Relaxed structures: Au(001) on AlF3(01−12) (rhombohedral trifluoride structure)

The metal film is strained to fit the substrate, and the learned potential PET-MAD placed it. DFT then relaxed the substrate's upper half and the film's two nearest planes, with the rest of the film rigid.

The strained film alone (52 Au atoms), relaxed in r2SCAN+rVV10:
52
Lattice="-9.603 5.0022 0 -4.8015 -10.0044 0 0 0 29.6449" pbc="T T F"
Au -4.738 -7.875 17.915
Au -8.766 -6.819 17.938
Au -12.835 -5.454 17.931
Au -6.231 -5.198 17.912
Au -10.307 -3.948 17.942
Au -3.61 -3.612 17.919
Au -7.662 -2.591 17.916
Au -1.068 -2.083 17.926
Au -11.724 -1.293 17.918
Au -5.15 -1.011 17.924
Au -9.192 0.348 17.931
Au -2.528 0.608 17.928
Au -6.599 1.764 17.943
Au -10.808 -6.109 19.74
Au -4.182 -5.742 19.742
Au -9.678 -1.854 19.737
Au -7.165 -0.386 19.738
Au -6.746 -7.293 19.787
Au -8.276 -4.64 19.756
Au -12.308 -3.393 19.792
Au -5.659 -3.087 19.782
Au -3.088 -1.499 19.764
Au -0.49 0.012 19.761
Au -11.214 0.799 19.79
Au -4.571 1.131 19.763
Au -8.613 2.398 19.765
Au -4.738 -7.862 21.64
Au -8.801 -6.708 21.64
Au -12.864 -5.553 21.64
Au -6.216 -5.168 21.64
Au -10.278 -4.014 21.64
Au -3.63 -3.629 21.64
Au -7.693 -2.475 21.64
Au -1.045 -2.09 21.64
Au -11.756 -1.321 21.64
Au -5.108 -0.936 21.64
Au -9.171 0.218 21.64
Au -2.522 0.603 21.64
Au -6.585 1.758 21.64
Au -6.77 -7.285 23.69
Au -10.832 -6.13 23.69
Au -4.184 -5.746 23.69
Au -8.247 -4.591 23.69
Au -12.31 -3.437 23.69
Au -5.662 -3.052 23.69
Au -9.725 -1.898 23.69
Au -3.076 -1.513 23.69
Au -7.139 -0.359 23.69
Au -0.491 0.026 23.69
Au -11.202 0.796 23.69
Au -4.554 1.181 23.69
Au -8.616 2.335 23.69

The substrate's slab alone (30 Al and 90 F atoms), relaxed in r2SCAN+rVV10:
120
Lattice="-9.603 5.0022 0 -4.8015 -10.0044 0 0 0 29.6449" pbc="T T F"
F -6.719 -7.805 5.5
F -11.52 -2.803 5.5
F -6.719 -2.803 5.5
F -1.917 -2.803 5.5
F -6.719 2.199 5.5
F -13.115 -4.373 6.813
F -8.313 -4.373 6.813
F -3.512 -4.373 6.813
F -8.313 0.629 6.813
F -3.512 0.629 6.813
F -8.71 -6.832 6.856
F -3.908 -6.832 6.856
F -8.71 -1.829 6.856
F -3.908 -1.829 6.856
F -8.71 3.173 6.856
Al -7.235 -7.905 7.082
Al -12.036 -2.903 7.082
Al -7.235 -2.903 7.082
Al -2.433 -2.903 7.082
Al -7.235 2.099 7.082
Al -9.601 -5.421 7.382
Al -4.8 -5.421 7.382
Al -9.601 -0.418 7.382
Al -4.8 -0.418 7.382
Al -9.601 4.584 7.382
F -5.834 -9.014 7.54
F -10.636 -4.012 7.54
F -5.834 -4.012 7.54
F -10.636 0.99 7.54
F -5.834 0.99 7.54
F -11.048 -6.409 7.564
F -6.246 -6.409 7.564
F -11.048 -1.407 7.564
F -6.246 -1.407 7.564
F -1.445 -1.407 7.564
F -7.662 -8 8.924
F -12.464 -2.998 8.924
F -7.662 -2.998 8.924
F -2.861 -2.998 8.924
F -7.662 2.004 8.924
F -9.056 -5.491 9.027
F -4.255 -5.491 9.027
F -9.056 -0.488 9.027
F -4.255 -0.488 9.027
F -9.056 4.514 9.027
F -5.759 -7.076 10.357
F -11.046 -4.575 10.357
F -6.245 -4.575 10.357
F -10.56 -2.074 10.357
F -5.759 -2.074 10.357
F -11.046 0.427 10.357
F -6.245 0.427 10.357
F -1.443 0.427 10.357
F -10.56 2.929 10.357
F -5.759 2.929 10.357
Al -7.202 -8.093 10.707
Al -9.603 -5.592 10.707
Al -4.801 -5.592 10.707
Al -12.004 -3.091 10.707
Al -7.202 -3.091 10.707
Al -2.401 -3.091 10.707
Al -9.603 -0.59 10.707
Al -4.801 -0.59 10.707
Al -7.202 1.911 10.707
Al -9.603 4.412 10.707
F -8.159 -6.621 11.068
F -3.357 -6.621 11.068
F -13.439 -4.107 11.068
F -8.637 -4.107 11.068
F -3.835 -4.107 11.068
F -8.159 -1.619 11.068
F -3.357 -1.619 11.068
F -8.637 0.896 11.068
F -3.835 0.895 11.068
F -8.159 3.383 11.068
F -6.645 -8.196 12.387
F -11.446 -3.194 12.387
F -6.645 -3.194 12.387
F -1.843 -3.194 12.387
F -6.645 1.808 12.387
F -10.06 -5.686 12.489
F -5.258 -5.686 12.489
F -10.06 -0.684 12.489
F -5.258 -0.684 12.489
F -0.457 -0.684 12.489
F -8.639 -7.278 13.85
F -3.837 -7.278 13.85
F -8.639 -2.275 13.85
F -3.837 -2.275 13.85
F -8.639 2.727 13.85
F -13.029 -4.672 13.872
F -8.228 -4.672 13.872
F -3.426 -4.673 13.872
F -8.228 0.33 13.872
F -3.426 0.33 13.872
Al -7.192 -8.267 14.03
Al -11.994 -3.264 14.03
Al -7.192 -3.264 14.03
Al -2.39 -3.264 14.03
Al -7.192 1.738 14.03
Al -9.627 -5.782 14.332
Al -4.826 -5.782 14.332
Al -9.627 -0.78 14.332
Al -4.826 -0.78 14.332
Al -9.627 4.222 14.332
F -5.907 -9.315 14.601
F -6.3 -6.857 14.559
F -10.708 -4.313 14.601
F -5.907 -4.313 14.601
F -11.102 -1.855 14.559
F -6.3 -1.855 14.559
F -1.499 -1.855 14.559
F -10.708 0.689 14.601
F -5.907 0.689 14.601
F -6.3 3.147 14.559
F -9.111 -5.88 15.913
F -4.309 -5.88 15.913
F -9.111 -0.878 15.913
F -4.309 -0.878 15.913
F -9.111 4.124 15.913

The strained film alone (52 Au atoms), relaxed in r2SCAN+rVV10:
52
Lattice="-9.603 5.0022 0 -4.8015 -10.0044 0 0 0 29.6449" pbc="T T F"
Au -4.728 -7.857 18.462
Au -8.791 -6.702 18.462
Au -12.854 -5.548 18.462
Au -6.206 -5.163 18.462
Au -10.268 -4.009 18.462
Au -3.62 -3.624 18.462
Au -7.683 -2.47 18.462
Au -1.035 -2.085 18.462
Au -11.746 -1.315 18.462
Au -5.098 -0.931 18.462
Au -9.16 0.224 18.462
Au -2.512 0.609 18.462
Au -6.575 1.763 18.462
Au -6.757 -7.277 20.304
Au -10.82 -6.123 20.304
Au -4.172 -5.738 20.304
Au -8.235 -4.584 20.304
Au -12.298 -3.429 20.304
Au -5.649 -3.044 20.304
Au -9.712 -1.89 20.304
Au -3.064 -1.505 20.304
Au -7.127 -0.351 20.304
Au -0.478 0.034 20.304
Au -11.19 0.803 20.304
Au -4.541 1.188 20.304
Au -8.604 2.342 20.304
Au -4.72 -7.848 22.174
Au -8.783 -6.694 22.174
Au -12.846 -5.54 22.174
Au -6.198 -5.155 22.174
Au -10.261 -4.001 22.174
Au -3.612 -3.616 22.174
Au -7.675 -2.462 22.174
Au -1.027 -2.077 22.174
Au -11.738 -1.307 22.174
Au -5.09 -0.922 22.174
Au -9.152 0.232 22.174
Au -2.504 0.617 22.174
Au -6.567 1.771 22.174
Au -6.752 -7.271 24.224
Au -10.815 -6.117 24.224
Au -4.166 -5.732 24.224
Au -8.229 -4.578 24.224
Au -12.292 -3.424 24.224
Au -5.644 -3.039 24.224
Au -9.707 -1.884 24.224
Au -3.058 -1.499 24.224
Au -7.121 -0.345 24.224
Au -0.473 0.04 24.224
Au -11.184 0.809 24.224
Au -4.536 1.194 24.224
Au -8.598 2.348 24.224
